Relaxed structures from a DFT study of benzotriazole adsorbed on amorphous HfO2 with 6.7 OH per nm²

They can include metastable forms and reference structures, such as a clean host or a free molecule. Learned potentials proposed many of the starting structures, and made any amorphous part.

A slab (C6H19Hf28N3O63), relaxed in r2SCAN+rVV10 with the first 49 atoms held:
119
Lattice="11.0452 0 0 -0.3012 10.8186 0 0 0 34" pbc="T T F"
H 3.936 6.808 5
O 4.146 7.473 5.655
H 0.503 1.544 6.021
H 2.618 3.776 6.006
O 1.034 0.885 6.479
O 1.971 3.436 6.627
H 6.892 8.544 6.691
O 1.544 9.102 6.869
O 9.528 8.735 7.066
Hf 3.057 7.979 7.209
H 4.377 10.627 7.22
O 2.018 6.307 7.3
O 4.565 9.685 7.311
O 6.901 8.257 7.61
Hf -0.088 9.996 7.559
O 10.165 4.413 7.75
Hf 2.333 1.742 7.914
O 4.261 1.958 7.916
Hf 1.026 4.792 7.981
H 6.879 6.044 7.958
O 9.872 0.572 8.287
O 6.962 5.309 8.578
O 7.571 2.533 8.751
Hf 8.725 8.243 8.782
O 1.72 0.124 8.932
Hf 5.617 9.168 9.042
O 1.548 3.061 9.13
Hf 8.717 4.309 9.109
O 3.958 7.954 9.117
Hf 5.618 2.347 9.356
O 9.403 6.454 9.389
O 10.53 9.066 9.431
O 5.564 0.263 9.567
Hf 8.797 1.012 9.78
O 7.66 9.826 9.836
O 0.983 5.385 9.872
O 5.046 4.194 9.951
O 6.887 7.56 9.973
O 9.74 2.813 10.215
Hf 6.206 5.764 10.69
O 1.466 8.172 10.661
Hf 0.733 10.249 10.7
Hf -0.152 6.857 10.828
Hf 0.517 3.438 10.92
O 7.726 4.499 10.956
O 4.279 2.079 11.061
O 6.846 1.814 11.203
Hf 3.387 7.977 11.179
O 5.192 9.052 11.168
O 9.97 0.165 11.259
O 0.988 1.484 11.35
O 4.168 6.112 11.323
Hf 5.161 0.299 11.631
O 10.338 5.034 11.642
O 2.802 10.18 11.55
Hf 4.022 4.008 11.747
O 9.409 8.099 11.779
Hf 7.376 8.687 11.759
O 2.091 3.864 12.168
O 6.725 6.889 12.486
O 6.689 10.459 12.505
Hf 7.476 3.139 12.605
O 5.747 4.231 12.62
O 0.466 9.908 12.73
O 0.403 6.885 12.922
Hf 10.796 1.064 12.992
O 8.865 1.733 13.245
O 3.047 8.117 13.234
O -0.062 3.141 13.287
O 4.433 0.179 13.53
O 8.226 4.785 13.612
Hf 10.213 5.133 13.656
Hf 10.163 8.594 13.727
O 7.966 8.767 13.836
Hf 2.261 10.089 13.757
H 5.767 4.896 13.922
O 3.236 5.186 14.023
Hf 7.932 0.138 14.147
O 1.58 1.216 14.094
O 6.595 1.882 14.143
Hf 1.874 3.328 14.159
Hf 1.944 6.81 14.345
O 3.91 2.851 14.36
Hf 7.439 6.686 14.413
O 9.649 10.523 14.393
O 9.483 6.865 14.602
O 0.824 5.078 14.801
O 5.857 5.311 14.858
O 1.028 8.617 14.869
Hf 4.962 1.294 15.108
O 3.138 10.646 15.72
O 6.246 10.65 15.69
Hf 4.174 4.616 15.779
O 6.524 7.771 15.874
H 6.161 9.694 15.904
H 10.874 1.944 16.015
N 9.296 4.364 15.952
O 3.03 6.462 16.167
O 2.315 3.6 16.273
N 8.288 5.114 16.29
H 5.886 7.281 16.402
H 2.519 10.719 16.451
O 5.002 2.755 16.637
H 1.633 4.212 16.578
C 10.025 2.061 16.678
C 9.252 3.228 16.709
H 2.984 6.977 16.974
N 7.6 4.541 17.276
H 10.194 0.102 17.492
C 9.644 1.035 17.519
H 6.639 4.916 17.514
H 5.257 2.829 17.557
C 8.145 3.336 17.573
O 5.048 5.214 17.596
H 4.793 5.975 18.118
C 8.549 1.164 18.4
C 7.788 2.314 18.456
H 8.294 0.328 19.038
H 6.954 2.41 19.14

A slab (C6H19Hf28N3O63), relaxed in r2SCAN+rVV10 with the first 49 atoms held:
119
Lattice="11.0452 0 0 -0.3012 10.8186 0 0 0 34" pbc="T T F"
H 3.936 6.808 5
O 4.146 7.473 5.655
H 0.503 1.544 6.021
H 2.618 3.776 6.006
O 1.034 0.885 6.479
O 1.971 3.436 6.627
H 6.892 8.544 6.691
O 1.544 9.102 6.869
O 9.528 8.735 7.066
Hf 3.057 7.979 7.209
H 4.377 10.627 7.22
O 2.018 6.307 7.3
O 4.565 9.685 7.311
O 6.901 8.257 7.61
Hf -0.088 9.996 7.559
O 10.165 4.413 7.75
Hf 2.333 1.742 7.914
O 4.261 1.958 7.916
Hf 1.026 4.792 7.981
H 6.879 6.044 7.958
O 9.872 0.572 8.287
O 6.962 5.309 8.578
O 7.571 2.533 8.751
Hf 8.725 8.243 8.782
O 1.72 0.124 8.932
Hf 5.617 9.168 9.042
O 1.548 3.061 9.13
Hf 8.717 4.309 9.109
O 3.958 7.954 9.117
Hf 5.618 2.347 9.356
O 9.403 6.454 9.389
O 10.53 9.066 9.431
O 5.564 0.263 9.567
Hf 8.797 1.012 9.78
O 7.66 9.826 9.836
O 0.983 5.385 9.872
O 5.046 4.194 9.951
O 6.887 7.56 9.973
O 9.74 2.813 10.215
Hf 6.206 5.764 10.69
O 1.466 8.172 10.661
Hf 0.733 10.249 10.7
Hf -0.152 6.857 10.828
Hf 0.517 3.438 10.92
O 7.726 4.499 10.956
O 4.279 2.079 11.061
O 6.846 1.814 11.203
Hf 3.387 7.977 11.179
O 5.192 9.052 11.168
O 9.981 0.158 11.236
O 0.989 1.484 11.34
O 4.175 6.111 11.329
O 2.799 10.168 11.545
Hf 5.174 0.297 11.636
O 10.296 5.035 11.595
Hf 4.028 4 11.775
O 9.398 8.091 11.797
Hf 7.37 8.719 11.77
O 2.085 3.882 12.169
O 6.727 6.89 12.474
Hf 7.493 3.126 12.58
O 5.781 4.245 12.606
O 6.679 10.47 12.551
O 0.453 9.894 12.721
O 0.394 6.864 12.916
Hf 10.784 1.056 12.976
O 8.848 1.704 13.194
O -0.082 3.148 13.236
O 3.021 8.108 13.243
O 4.408 0.172 13.515
Hf 10.234 5.146 13.581
Hf 10.153 8.584 13.745
Hf 2.239 10.077 13.747
O 8.288 4.685 13.804
H 5.83 4.812 13.943
O 7.939 8.752 13.865
O 3.222 5.218 14.017
O 1.569 1.224 14.06
Hf 7.949 0.161 14.235
O 6.571 1.922 14.151
Hf 1.857 3.31 14.158
O 3.901 2.868 14.275
Hf 7.427 6.683 14.372
Hf 1.929 6.802 14.375
O 9.647 10.5 14.352
O 9.461 6.824 14.619
O 0.757 5.042 14.819
O 5.927 5.231 14.875
O 0.992 8.611 14.857
Hf 4.901 1.309 15.073
H 7.35 3.074 15.62
O 6.123 10.638 15.66
O 3.078 10.683 15.705
Hf 4.177 4.672 15.791
H 6.008 9.706 15.916
O 6.64 7.576 15.984
N 8.735 1.653 16.059
N 8.161 2.86 16.201
O 2.364 3.571 16.242
O 2.966 6.457 16.172
H 2.433 10.759 16.414
H 6.029 7.075 16.545
O 5.049 2.795 16.604
H 1.676 4.123 16.637
N 9.824 1.587 16.757
C 8.92 3.643 16.996
H 3.161 6.916 16.993
H 8.006 5.622 17.134
C 9.989 2.803 17.366
C 8.826 4.971 17.42
H 5.253 2.757 17.54
O 4.904 5.51 17.501
H 5.627 5.137 18.009
C -0.04 3.271 18.206
C 9.854 5.422 18.222
H 0.781 2.628 18.495
C -0.122 4.587 18.614
H 9.842 6.452 18.557
H 0.652 4.996 19.252

A slab (C6H19Hf28N3O63), relaxed in r2SCAN+rVV10 with the first 49 atoms held:
119
Lattice="11.0452 0 0 -0.3012 10.8186 0 0 0 34" pbc="T T F"
H 3.936 6.808 5
O 4.146 7.473 5.655
H 0.503 1.544 6.021
H 2.618 3.776 6.006
O 1.034 0.885 6.479
O 1.971 3.436 6.627
H 6.892 8.544 6.691
O 1.544 9.102 6.869
O 9.528 8.735 7.066
Hf 3.057 7.979 7.209
H 4.377 10.627 7.22
O 2.018 6.307 7.3
O 4.565 9.685 7.311
O 6.901 8.257 7.61
Hf -0.088 9.996 7.559
O 10.165 4.413 7.75
Hf 2.333 1.742 7.914
O 4.261 1.958 7.916
Hf 1.026 4.792 7.981
H 6.879 6.044 7.958
O 9.872 0.572 8.287
O 6.962 5.309 8.578
O 7.571 2.533 8.751
Hf 8.725 8.243 8.782
O 1.72 0.124 8.932
Hf 5.617 9.168 9.042
O 1.548 3.061 9.13
Hf 8.717 4.309 9.109
O 3.958 7.954 9.117
Hf 5.618 2.347 9.356
O 9.403 6.454 9.389
O 10.53 9.066 9.431
O 5.564 0.263 9.567
Hf 8.797 1.012 9.78
O 7.66 9.826 9.836
O 0.983 5.385 9.872
O 5.046 4.194 9.951
O 6.887 7.56 9.973
O 9.74 2.813 10.215
Hf 6.206 5.764 10.69
O 1.466 8.172 10.661
Hf 0.733 10.249 10.7
Hf -0.152 6.857 10.828
Hf 0.517 3.438 10.92
O 7.726 4.499 10.956
O 4.279 2.079 11.061
O 6.846 1.814 11.203
Hf 3.387 7.977 11.179
O 5.192 9.052 11.168
O 9.976 0.16 11.238
O 0.988 1.484 11.338
O 4.176 6.113 11.33
O 2.799 10.169 11.544
Hf 5.17 0.296 11.642
O 10.287 5.037 11.589
Hf 4.027 4.001 11.773
O 9.399 8.093 11.798
Hf 7.373 8.72 11.767
O 2.085 3.88 12.165
O 6.74 6.887 12.476
O 6.682 10.468 12.545
Hf 7.476 3.113 12.581
O 5.779 4.252 12.606
O 0.454 9.895 12.721
O 0.389 6.867 12.914
Hf 10.781 1.058 12.973
O 8.852 1.717 13.212
O -0.081 3.154 13.23
O 3.02 8.112 13.245
O 4.399 0.187 13.516
Hf 10.234 5.15 13.571
Hf 10.155 8.587 13.749
Hf 2.241 10.087 13.752
O 8.295 4.637 13.876
H 5.81 4.851 13.935
O 7.938 8.756 13.867
O 3.21 5.21 14.017
O 1.558 1.227 14.067
O 6.565 1.902 14.117
Hf 7.939 0.164 14.237
Hf 1.858 3.316 14.162
O 3.896 2.869 14.294
O 9.647 10.504 14.347
Hf 7.407 6.709 14.387
Hf 1.932 6.804 14.373
O 9.45 6.817 14.625
O 0.748 5.05 14.804
O 5.893 5.288 14.857
O 0.985 8.61 14.859
Hf 4.925 1.318 15.084
H 8.316 3.445 15.294
O 6.118 10.624 15.652
O 3.083 10.686 15.701
Hf 4.176 4.666 15.798
H 6.013 9.688 15.907
O 6.613 7.629 15.971
N 8.723 1.572 16.105
N 8.743 2.918 16.071
O 2.342 3.575 16.244
O 2.947 6.45 16.176
H 2.455 10.763 16.425
H 6.021 7.114 16.542
O 5.04 2.8 16.611
H 1.664 4.114 16.671
H 9.644 5.558 16.918
H 3.164 6.919 16.985
N 9.443 1.131 17.086
C 9.546 3.383 17.059
C 9.96 4.662 17.44
H 5.384 2.79 17.505
O 4.904 5.526 17.491
C 9.987 2.216 17.716
H 5.656 5.188 17.981
C 10.838 4.717 18.505
C 10.87 2.296 18.798
H 0.157 5.683 18.834
C 0.24 3.555 19.174
H 0.17 1.401 19.299
H 0.936 3.666 19.997

A slab (C6H19Hf28N3O63), relaxed in r2SCAN+rVV10 with the first 49 atoms held:
119
Lattice="11.0452 0 0 -0.3012 10.8186 0 0 0 34" pbc="T T F"
H 3.936 6.808 5
O 4.146 7.473 5.655
H 0.503 1.544 6.021
H 2.618 3.776 6.006
O 1.034 0.885 6.479
O 1.971 3.436 6.627
H 6.892 8.544 6.691
O 1.544 9.102 6.869
O 9.528 8.735 7.066
Hf 3.057 7.979 7.209
H 4.377 10.627 7.22
O 2.018 6.307 7.3
O 4.565 9.685 7.311
O 6.901 8.257 7.61
Hf -0.088 9.996 7.559
O 10.165 4.413 7.75
Hf 2.333 1.742 7.914
O 4.261 1.958 7.916
Hf 1.026 4.792 7.981
H 6.879 6.044 7.958
O 9.872 0.572 8.287
O 6.962 5.309 8.578
O 7.571 2.533 8.751
Hf 8.725 8.243 8.782
O 1.72 0.124 8.932
Hf 5.617 9.168 9.042
O 1.548 3.061 9.13
Hf 8.717 4.309 9.109
O 3.958 7.954 9.117
Hf 5.618 2.347 9.356
O 9.403 6.454 9.389
O 10.53 9.066 9.431
O 5.564 0.263 9.567
Hf 8.797 1.012 9.78
O 7.66 9.826 9.836
O 0.983 5.385 9.872
O 5.046 4.194 9.951
O 6.887 7.56 9.973
O 9.74 2.813 10.215
Hf 6.206 5.764 10.69
O 1.466 8.172 10.661
Hf 0.733 10.249 10.7
Hf -0.152 6.857 10.828
Hf 0.517 3.438 10.92
O 7.726 4.499 10.956
O 4.279 2.079 11.061
O 6.846 1.814 11.203
Hf 3.387 7.977 11.179
O 5.192 9.052 11.168
O 9.973 0.179 11.26
O 1.004 1.495 11.362
O 4.181 6.133 11.355
O 2.782 10.18 11.547
Hf 5.176 0.309 11.621
O 10.292 5.05 11.61
Hf 7.379 8.699 11.745
Hf 4.036 3.946 11.818
O 9.406 8.104 11.786
O 2.063 4.035 12.148
O 6.755 6.899 12.473
O 6.708 10.473 12.485
Hf 7.483 3.158 12.597
O 5.811 4.333 12.598
O 0.45 9.914 12.739
O 0.386 6.887 12.94
Hf 10.78 1.07 12.999
O -0.057 3.161 13.208
O 8.854 1.747 13.281
O 2.971 8.123 13.269
O 4.452 0.119 13.489
Hf 10.239 5.154 13.598
O 3.865 2.804 13.735
Hf 10.135 8.611 13.733
Hf 2.268 10.103 13.745
O 8.294 4.708 13.838
O 7.935 8.773 13.845
H 5.776 4.936 13.922
O 1.54 1.241 14.108
O 6.535 1.916 14.053
Hf 1.881 3.343 14.098
Hf 7.869 0.17 14.155
O 3.21 5.255 14.158
Hf 7.447 6.722 14.389
Hf 1.888 6.831 14.414
O 9.605 10.528 14.395
O 9.483 6.853 14.632
O 0.768 5.019 14.841
O 5.868 5.389 14.846
Hf 4.789 1.482 14.938
O 0.935 8.656 14.931
O 6.061 10.774 15.599
O 3.14 10.772 15.652
Hf 4.21 4.891 15.905
H 5.844 9.869 15.873
O 6.761 7.639 16.028
O 2.771 3.319 16.08
H 6.283 3.24 16.2
O 2.91 6.603 16.243
O 5.341 3.068 16.329
H 2.803 0.137 16.373
H 6.186 7.168 16.649
H 0.125 9.817 16.599
H 2.263 2.966 16.844
H 3.041 7.109 17.048
H 8.176 10.212 17.095
N 0.01 10.702 17.102
C 8.879 0.377 17.311
N 1.411 0.62 17.293
C 10.249 0.634 17.334
H 6.986 1.293 17.624
C 8.057 1.445 17.626
N 1.086 1.82 17.648
O 4.917 5.755 17.585
C 10.764 1.896 17.685
C 8.567 2.721 17.944
C 9.922 2.97 17.984
H 7.87 3.517 18.179
H 10.327 3.942 18.233
H 5.524 5.273 18.152
